Relaxed structures: P6/mmm YCu5(11-21) on P42/mnm TiO2(100)

2 cells of YCu5(11-21) on 6 of TiO2(100), with [1-100] along [001]; the film is strained by +2.5% and −2.9% in the plane and +0.4% along its normal. The learned potential PET-MAD placed the film on the substrate, for up to three pairs of terminations. DFT then relaxed up to 6 Å on each side of the interface, with the rest of the substrate held and the rest of the film rigid, and the same atoms of each slab alone.

The interface (60 Cu, 96 O, 48 Ti and 12 Y atoms), relaxed in r2SCAN+rVV10:
216
Lattice="8.8722 0 0 0 9.175 0 0 0 44.8" pbc="T T F"
O 2.956 1.715 6.983
O 5.913 1.715 6.983
O 8.87 1.715 6.983
O 2.956 6.302 6.983
O 5.913 6.302 6.983
O 8.87 6.302 6.983
Ti 1.475 2.211 7.958
Ti 4.433 2.211 7.958
Ti 7.39 2.211 7.958
Ti 1.475 6.798 7.958
Ti 4.433 6.798 7.958
Ti 7.39 6.798 7.958
O 0.003 3.413 8.74
O 2.96 3.413 8.74
O 5.918 3.413 8.74
O 0.003 8 8.74
O 2.96 8 8.74
O 5.918 8 8.74
O 1.48 1.005 9.326
O 4.437 1.005 9.326
O 7.394 1.005 9.326
O 1.48 5.592 9.326
O 4.437 5.592 9.326
O 7.394 5.592 9.326
Ti 2.948 4.555 10.2
Ti 5.905 4.555 10.2
Ti 8.863 4.555 10.2
Ti 2.948 9.142 10.2
Ti 5.905 9.142 10.2
Ti 8.863 9.142 10.2
O 1.478 3.74 11.094
O 4.436 3.74 11.094
O 7.393 3.74 11.094
O 1.478 8.327 11.094
O 4.436 8.327 11.094
O 7.393 8.327 11.094
O 0.001 1.45 11.608
O 2.958 1.45 11.608
O 5.915 1.45 11.608
O 0.001 6.037 11.608
O 2.958 6.037 11.608
O 5.915 6.037 11.608
Ti 1.479 2.294 12.513
Ti 4.436 2.294 12.513
Ti 7.394 2.294 12.513
Ti 1.479 6.881 12.513
Ti 4.436 6.881 12.513
Ti 7.394 6.881 12.513
O 0 3.192 13.411
O 2.957 3.192 13.411
O 5.915 3.192 13.411
O 0 7.779 13.411
O 2.957 7.779 13.411
O 5.915 7.779 13.411
O 1.479 0.898 13.909
O 4.436 0.898 13.909
O 7.394 0.898 13.909
O 1.479 5.485 13.909
O 4.436 5.485 13.909
O 7.394 5.485 13.909
Ti 0 0 14.807
Ti 2.957 0 14.807
Ti 5.915 0 14.807
Ti 0 4.588 14.807
Ti 2.957 4.588 14.807
Ti 5.915 4.588 14.807
O 1.479 3.689 15.705
O 4.436 3.689 15.705
O 7.394 3.689 15.705
O 1.479 8.277 15.705
O 4.436 8.277 15.705
O 7.394 8.277 15.705
O 0 1.396 16.203
O 2.957 1.396 16.203
O 5.915 1.396 16.203
O 0 5.983 16.203
O 2.957 5.983 16.203
O 5.915 5.983 16.203
Ti 1.479 2.294 17.101
Ti 4.436 2.294 17.101
Ti 7.394 2.294 17.101
Ti 1.479 6.881 17.101
Ti 4.436 6.881 17.101
Ti 7.394 6.881 17.101
O 0 3.192 17.998
O 2.957 3.192 17.998
O 5.915 3.192 17.998
O 0 7.779 17.998
O 2.957 7.779 17.998
O 5.915 7.779 17.998
O 1.479 0.898 18.496
O 4.436 0.898 18.496
O 7.394 0.898 18.496
O 1.479 5.485 18.496
O 4.436 5.485 18.496
O 7.394 5.485 18.496
Ti 0 0 19.394
Ti 2.957 0 19.394
Ti 5.915 0 19.394
Ti 0 4.588 19.394
Ti 2.957 4.588 19.394
Ti 5.915 4.588 19.394
O 1.484 3.687 20.294
O 4.438 3.69 20.304
O 7.392 3.686 20.294
O 1.48 8.264 20.314
O 4.438 8.256 20.322
O 7.396 8.264 20.315
O 0.004 1.38 20.84
O 2.973 1.377 20.845
O 5.907 1.377 20.846
O 0.003 5.944 20.872
O 2.978 5.944 20.873
O 5.902 5.944 20.874
Ti 1.509 2.295 21.634
Ti 7.37 2.298 21.638
Ti 4.442 2.369 21.693
Ti 1.496 6.875 21.658
Ti 4.441 6.896 21.683
Ti 7.384 6.874 21.663
O 0.005 3.311 22.553
O 2.936 3.294 22.611
O 5.946 3.294 22.611
O 0.006 7.853 22.635
O 2.954 7.884 22.611
O 5.926 7.886 22.61
O 1.463 1.094 23.206
O 4.443 1.104 23.223
O 7.423 1.094 23.209
O 1.526 5.669 23.245
O 7.357 5.669 23.251
O 4.444 5.668 23.386
Ti 2.97 0.021 23.849
Ti 0.003 4.632 23.755
Ti 5.919 0.021 23.851
Ti 0.008 9.152 23.88
Ti 2.991 4.54 24.003
Ti 5.889 4.534 24.016
O 4.444 3.606 24.89
O 4.446 8.516 24.948
O 1.357 3.922 25.029
O 7.536 3.898 25.032
O 1.517 8.629 25.027
O 7.373 8.611 25.021
Cu 3.204 2.819 26.406
Cu 5.8 2.82 26.433
Y 0.041 2.948 26.545
Cu 1.401 7.375 26.532
Cu 7.559 7.374 26.535
Cu 2.021 0.594 26.616
Cu 6.949 0.59 26.615
Cu 2.284 5.111 26.61
Cu 6.667 5.118 26.605
Y 4.477 7.183 26.619
Cu 4.492 1.148 27.604
Cu 0.045 5.801 27.751
Cu 2.287 1.877 28.547
Cu 6.699 1.862 28.56
Cu 2.279 6.429 28.617
Cu 6.689 6.423 28.618
Cu 3.007 8.714 28.626
Cu 5.965 8.706 28.624
Cu 1.519 4.143 28.73
Y 4.485 4.074 28.702
Cu 7.448 4.136 28.725
Y 0.05 8.649 28.758
Cu 0.055 2.436 29.71
Cu 4.487 7.059 29.735
Cu 1.574 0.806 30.731
Cu 7.409 0.805 30.737
Cu 2.312 3.063 30.741
Cu 6.671 3.064 30.743
Cu 2.986 5.387 30.743
Cu 5.989 5.386 30.744
Cu 2.27 7.673 30.749
Cu 6.711 7.671 30.748
Y 4.49 0.766 30.765
Y 0.049 5.329 30.836
Cu 4.491 3.727 31.832
Cu 0.054 8.315 31.832
Y 0.053 2.044 32.884
Cu 2.997 2.061 32.873
Cu 5.981 2.06 32.869
Cu 2.266 4.349 32.861
Cu 6.711 4.351 32.864
Cu 1.545 6.648 32.869
Y 4.489 6.632 32.884
Cu 7.433 6.649 32.873
Cu 2.275 8.938 32.864
Cu 6.702 8.937 32.861
Cu 4.49 0.418 33.937
Cu 0.054 5.005 33.937
Cu 2.252 1.013 34.972
Cu 6.727 1.014 34.971
Cu 1.517 3.322 34.953
Y 4.489 3.291 35.009
Cu 7.462 3.323 34.953
Cu 2.291 5.601 34.971
Cu 6.688 5.6 34.972
Y 0.052 7.878 35.009
Cu 3.026 7.91 34.953
Cu 5.954 7.91 34.953
Cu 0.052 1.687 36.037
Cu 4.488 6.274 36.037
Y 4.484 0.018 37.03
Cu 2.304 2.292 37.036
Cu 6.667 2.292 37.032
Y 0.048 4.605 37.03
Cu 2.231 6.88 37.032
Cu 6.74 6.88 37.036
Cu 1.472 0.002 37.094
Cu 7.499 0 37.092
Cu 3.063 4.588 37.092
Cu 5.908 4.589 37.094
Cu 4.487 2.808 37.854
Cu 0.05 7.396 37.854

The strained slab of P6/mmm YCu5(11-21) alone (60 Cu and 12 Y atoms), relaxed in r2SCAN+rVV10:
72
Lattice="8.8722 0 0 0 9.175 0 0 0 25.6" pbc="T T F"
Cu 3.141 2.852 7.132
Cu 5.883 2.852 7.132
Cu 1.449 7.439 7.132
Cu 7.574 7.44 7.133
Cu 2.24 0.522 7.212
Cu 6.784 0.522 7.212
Cu 2.347 5.109 7.213
Cu 6.676 5.108 7.213
Y 0.076 2.737 7.272
Y 4.512 7.324 7.272
Cu 4.512 1.15 8.185
Cu 0.076 5.738 8.185
Cu 2.295 1.828 9.237
Cu 6.729 1.828 9.237
Cu 2.293 6.415 9.238
Cu 6.732 6.415 9.238
Cu 1.535 4.119 9.282
Y 4.513 4.091 9.255
Cu 7.49 4.118 9.282
Y 0.077 8.679 9.254
Cu 3.053 8.706 9.281
Cu 5.972 8.706 9.281
Cu 0.077 2.429 10.294
Cu 4.513 7.017 10.294
Cu 1.564 0.781 11.346
Cu 7.462 0.781 11.346
Cu 3.026 5.369 11.347
Cu 6 5.369 11.347
Y 4.512 0.777 11.381
Cu 2.304 3.074 11.36
Cu 6.723 3.075 11.36
Y 0.076 5.364 11.381
Cu 2.287 7.662 11.36
Cu 6.74 7.661 11.36
Cu 4.514 3.719 12.439
Cu 0.078 8.306 12.439
Y 0.077 2.036 13.491
Cu 3.021 2.053 13.48
Cu 6.005 2.052 13.476
Cu 2.29 4.341 13.468
Cu 6.734 4.343 13.47
Cu 1.569 6.64 13.476
Y 4.513 6.624 13.491
Cu 7.457 6.641 13.48
Cu 2.298 8.93 13.47
Cu 6.726 8.929 13.468
Cu 4.514 0.41 14.544
Cu 0.078 4.997 14.544
Cu 2.276 1.005 15.579
Cu 6.751 1.006 15.578
Cu 1.541 3.314 15.56
Y 4.512 3.283 15.616
Cu 7.486 3.315 15.56
Cu 2.315 5.593 15.578
Cu 6.712 5.592 15.579
Y 0.076 7.87 15.616
Cu 3.05 7.902 15.56
Cu 5.978 7.902 15.56
Cu 0.075 1.679 16.644
Cu 4.512 6.266 16.644
Y 4.508 0.01 17.637
Cu 2.328 2.284 17.643
Cu 6.691 2.284 17.639
Y 0.072 4.597 17.637
Cu 2.255 6.872 17.639
Cu 6.764 6.872 17.643
Cu 3.087 4.58 17.698
Cu 5.932 4.581 17.701
Cu 1.496 9.168 17.701
Cu 7.523 9.167 17.698
Cu 4.51 2.8 18.461
Cu 0.074 7.388 18.461

The interface (60 Cu, 96 O, 48 Ti and 12 Y atoms), relaxed in r2SCAN+rVV10:
216
Lattice="8.8722 0 0 0 9.175 0 0 0 44.8" pbc="T T F"
O 2.956 1.715 7.135
O 5.913 1.715 7.135
O 8.87 1.715 7.135
O 2.956 6.302 7.135
O 5.913 6.302 7.135
O 8.87 6.302 7.135
Ti 1.475 2.211 8.11
Ti 4.433 2.211 8.11
Ti 7.39 2.211 8.11
Ti 1.475 6.798 8.11
Ti 4.433 6.798 8.11
Ti 7.39 6.798 8.11
O 0.003 3.413 8.892
O 2.96 3.413 8.892
O 5.918 3.413 8.892
O 0.003 8 8.892
O 2.96 8 8.892
O 5.918 8 8.892
O 1.48 1.005 9.478
O 4.437 1.005 9.478
O 7.394 1.005 9.478
O 1.48 5.592 9.478
O 4.437 5.592 9.478
O 7.394 5.592 9.478
Ti 2.948 4.555 10.352
Ti 5.905 4.555 10.352
Ti 8.863 4.555 10.352
Ti 2.948 9.142 10.352
Ti 5.905 9.142 10.352
Ti 8.863 9.142 10.352
O 1.478 3.74 11.247
O 4.436 3.74 11.247
O 7.393 3.74 11.247
O 1.478 8.327 11.247
O 4.436 8.327 11.247
O 7.393 8.327 11.247
O 0.001 1.45 11.761
O 2.958 1.45 11.761
O 5.915 1.45 11.761
O 0.001 6.037 11.761
O 2.958 6.037 11.761
O 5.915 6.037 11.761
Ti 1.479 2.294 12.665
Ti 4.436 2.294 12.665
Ti 7.394 2.294 12.665
Ti 1.479 6.881 12.665
Ti 4.436 6.881 12.665
Ti 7.394 6.881 12.665
O 0 3.192 13.563
O 2.957 3.192 13.563
O 5.915 3.192 13.563
O 0 7.779 13.563
O 2.957 7.779 13.563
O 5.915 7.779 13.563
O 1.479 0.898 14.061
O 4.436 0.898 14.061
O 7.394 0.898 14.061
O 1.479 5.485 14.061
O 4.436 5.485 14.061
O 7.394 5.485 14.061
Ti 0 0 14.959
Ti 2.957 0 14.959
Ti 5.915 0 14.959
Ti 0 4.588 14.959
Ti 2.957 4.588 14.959
Ti 5.915 4.588 14.959
O 1.479 3.689 15.857
O 4.436 3.689 15.857
O 7.394 3.689 15.857
O 1.479 8.277 15.857
O 4.436 8.277 15.857
O 7.394 8.277 15.857
O 0 1.396 16.355
O 2.957 1.396 16.355
O 5.915 1.396 16.355
O 0 5.983 16.355
O 2.957 5.983 16.355
O 5.915 5.983 16.355
Ti 1.479 2.294 17.253
Ti 4.436 2.294 17.253
Ti 7.394 2.294 17.253
Ti 1.479 6.881 17.253
Ti 4.436 6.881 17.253
Ti 7.394 6.881 17.253
O 0 3.192 18.151
O 2.957 3.192 18.151
O 5.915 3.192 18.151
O 0 7.779 18.151
O 2.957 7.779 18.151
O 5.915 7.779 18.151
O 1.479 0.898 18.648
O 4.436 0.898 18.648
O 7.394 0.898 18.648
O 1.479 5.485 18.648
O 4.436 5.485 18.648
O 7.394 5.485 18.648
Ti 0 0 19.547
Ti 2.957 0 19.547
Ti 5.915 0 19.547
Ti 0 4.588 19.547
Ti 2.957 4.588 19.547
Ti 5.915 4.588 19.547
O 1.481 3.687 20.461
O 4.439 3.692 20.466
O 7.39 3.69 20.454
O 1.475 8.282 20.474
O 4.434 8.274 20.457
O 7.4 8.283 20.456
O 0.012 1.388 20.99
O 2.957 1.385 21.008
O 5.908 1.373 21.017
O 0.014 5.971 21.01
O 2.952 5.969 21.01
O 5.907 5.97 20.989
Ti 4.425 2.306 21.809
Ti 7.415 2.3 21.796
Ti 1.485 6.887 21.834
Ti 4.438 6.884 21.831
Ti 7.384 6.89 21.798
Ti 1.475 2.306 21.851
O 8.86 3.316 22.735
O 2.97 7.904 22.747
O 5.927 7.902 22.725
O 2.951 3.313 22.76
O 5.935 3.29 22.761
O 8.851 7.88 22.802
O 7.363 5.684 23.329
O 1.456 1.069 23.413
O 4.428 1.13 23.4
O 7.451 1.087 23.353
O 1.494 5.712 23.427
O 4.436 5.674 23.405
Ti 5.946 0.053 23.965
Ti 5.914 4.547 24.047
Ti 8.835 4.618 24.015
Ti 2.963 4.543 24.095
Ti 0 9.116 24.111
Ti 2.968 9.139 24.06
O 1.436 3.84 25.074
O 4.461 3.844 25.105
O 1.521 8.447 25.13
O 4.483 8.473 25.073
O 7.426 4.058 25.171
O 7.278 8.65 25.256
Cu 5.261 2.142 26.235
Cu 1.002 6.727 26.172
Y 5.421 8.469 27.002
Y 0.958 3.923 27.147
Cu 6.837 3.886 27.098
Cu 3.957 3.988 27.084
Cu 8.323 8.463 27.112
Cu 2.325 8.557 27.095
Cu 7.415 1.572 27.25
Cu 7.781 6.134 27.238
Cu 3.171 1.647 27.285
Cu 3.095 6.227 27.258
Cu 0.879 0.979 28.227
Cu 5.419 5.563 28.223
Cu 3.088 0.258 29.241
Y 5.356 2.574 29.196
Cu 3.213 4.853 29.244
Y 0.94 7.159 29.188
Cu 7.619 0.27 29.266
Cu 2.365 2.593 29.32
Cu 8.32 2.597 29.281
Cu 7.554 4.854 29.266
Cu 3.95 7.201 29.266
Cu 6.845 7.193 29.253
Cu 0.926 4.271 30.321
Cu 5.373 8.86 30.302
Cu 3.87 1.326 31.334
Cu 6.854 1.331 31.346
Cu 2.43 5.916 31.333
Cu 8.313 5.92 31.347
Y 0.925 1.307 31.377
Cu 3.154 3.621 31.379
Cu 7.569 3.622 31.375
Y 5.369 5.904 31.363
Cu 3.151 8.204 31.369
Cu 7.597 8.207 31.368
Cu 5.368 2.965 32.442
Cu 0.932 7.552 32.442
Cu 2.425 0.047 33.476
Cu 8.306 0.048 33.478
Y 5.367 0.065 33.492
Cu 3.151 2.341 33.478
Cu 7.582 2.34 33.48
Cu 3.87 4.635 33.478
Cu 6.862 4.635 33.476
Y 0.931 4.653 33.492
Cu 3.146 6.928 33.48
Cu 7.587 6.928 33.478
Cu 0.931 1.687 34.543
Cu 5.367 6.274 34.543
Cu 3.157 1.09 35.595
Cu 7.577 1.091 35.595
Cu 2.387 3.373 35.561
Y 5.365 3.397 35.593
Cu 8.344 3.374 35.562
Cu 3.141 5.678 35.595
Cu 7.593 5.678 35.595
Y 0.929 7.984 35.593
Cu 3.908 7.961 35.562
Cu 6.823 7.961 35.561
Cu 5.367 0.422 36.655
Cu 0.931 5.009 36.655
Y 0.927 2.018 37.588
Cu 3.198 4.381 37.62
Cu 7.533 4.383 37.619
Y 5.363 6.605 37.588
Cu 3.097 8.97 37.619
Cu 7.634 8.968 37.62
Cu 3.979 2.122 37.702
Cu 6.749 2.123 37.702
Cu 2.312 6.71 37.702
Cu 8.415 6.709 37.702

The strained slab of P6/mmm YCu5(11-21) alone (60 Cu and 12 Y atoms), relaxed in r2SCAN+rVV10:
72
Lattice="8.8722 0 0 0 9.175 0 0 0 25.6" pbc="T T F"
Cu 5.373 2.063 7.12
Cu 0.937 6.651 7.12
Cu 3.951 3.856 7.888
Cu 6.796 3.855 7.889
Cu 2.359 8.443 7.888
Cu 8.386 8.442 7.889
Cu 3.196 1.552 7.954
Cu 7.55 1.551 7.954
Y 0.938 3.876 7.967
Cu 3.114 6.139 7.954
Cu 7.632 6.138 7.954
Y 5.372 8.464 7.967
Cu 0.937 0.942 8.951
Cu 5.373 5.53 8.951
Y 5.373 2.545 9.948
Y 0.937 7.132 9.948
Cu 3.139 0.27 10.01
Cu 7.607 0.27 10.011
Cu 2.397 2.581 10.036
Cu 8.349 2.581 10.036
Cu 3.171 4.857 10.01
Cu 7.575 4.858 10.011
Cu 3.913 7.168 10.036
Cu 6.833 7.169 10.036
Cu 0.938 4.27 11.053
Cu 5.373 8.858 11.053
Y 0.937 1.286 12.108
Cu 3.884 1.333 12.107
Cu 6.863 1.334 12.107
Cu 3.149 3.618 12.125
Cu 7.599 3.617 12.126
Cu 2.428 5.921 12.107
Y 5.373 5.873 12.108
Cu 8.32 5.921 12.107
Cu 3.163 8.205 12.126
Cu 7.585 8.205 12.125
Cu 5.375 2.97 13.194
Cu 0.939 7.557 13.194
Cu 2.432 0.052 14.228
Y 5.374 0.07 14.244
Cu 8.313 0.053 14.23
Cu 3.157 2.346 14.23
Cu 7.589 2.345 14.232
Cu 3.876 4.64 14.23
Cu 6.868 4.64 14.228
Y 0.938 4.658 14.244
Cu 3.152 6.933 14.232
Cu 7.593 6.933 14.23
Cu 0.938 1.692 15.295
Cu 5.374 6.279 15.295
Cu 3.164 1.095 16.347
Cu 7.584 1.095 16.348
Cu 2.394 3.378 16.313
Y 5.372 3.401 16.345
Cu 8.351 3.378 16.314
Cu 3.148 5.683 16.348
Cu 7.6 5.683 16.347
Y 0.936 7.989 16.345
Cu 3.915 7.966 16.314
Cu 6.83 7.966 16.313
Cu 5.374 0.426 17.407
Cu 0.938 5.014 17.407
Y 0.934 2.022 18.34
Y 5.37 6.61 18.34
Cu 3.205 4.386 18.372
Cu 7.54 4.388 18.371
Cu 3.104 8.975 18.371
Cu 7.641 8.973 18.372
Cu 3.986 2.126 18.454
Cu 6.755 2.127 18.454
Cu 2.319 6.715 18.454
Cu 8.422 6.714 18.454
